Relaxed point defects in BaIrGe3 (I4mm)

Each is one defect in a periodic cell, named by the atoms that it adds and removes. Nearby atoms may have rearranged, and its site needn't be the most stable one. Unless it was free, the lattice is the bulk crystal's, which may come from another functional.

One Ba vacancy (Ba9Ge30Ir10), relaxed in r2SCAN:
49
Lattice="-9.1292 4.5646 0 -4.5646 -9.1292 0 0 -9.1292 10.2329" pbc="T T T"
Ir -11.401 -6.86 1.528
Ir -6.854 -6.827 1.529
Ir -11.395 -2.282 1.526
Ir -6.852 -2.287 1.539
Ir -2.296 -2.289 1.521
Ge -4.566 -11.304 2.444
Ge -6.744 -9.124 2.443
Ge -4.56 -6.953 2.449
Ge -11.516 -4.569 2.459
Ge -9.13 -6.854 2.594
Ge -6.832 -4.557 2.597
Ge -2.276 -4.568 2.588
Ge -9.122 -2.291 2.591
Ge -4.574 -2.273 2.58
Ge -6.859 -0.009 2.585
Ge -9.155 -9.118 4.191
Ge -4.563 -9.116 4.152
Ge -9.118 -4.568 4.23
Ge -4.56 -4.557 4.193
Ge -9.129 -0.013 4.191
Ba -6.833 -11.395 5.069
Ba -6.841 -6.864 5.101
Ba -2.288 -6.858 5.102
Ba -11.434 -6.828 5.1
Ba -6.844 -2.289 5.129
Ir -4.551 -13.686 6.645
Ir -9.143 -9.137 6.643
Ir -4.573 -9.116 6.634
Ir -4.554 -4.582 6.645
Ir -9.128 -4.569 6.678
Ge -4.56 -15.983 7.732
Ge -6.833 -13.679 7.674
Ge -9.101 -11.425 7.68
Ge -4.579 -11.393 7.682
Ge -11.41 -9.121 7.691
Ge -6.853 -9.147 7.68
Ge -2.283 -9.121 7.724
Ge -4.565 -6.854 7.69
Ge -9.137 -6.843 7.723
Ge -6.853 -4.582 7.726
Ge -6.702 -16.102 9.349
Ge -11.539 -11.556 9.345
Ge -6.848 -11.407 9.293
Ge -2.157 -11.26 9.342
Ge -6.988 -6.721 9.349
Ba -9.11 -13.719 10.222
Ba -4.54 -13.676 10.219
Ba -9.154 -9.145 10.218
Ba -4.585 -9.107 10.213
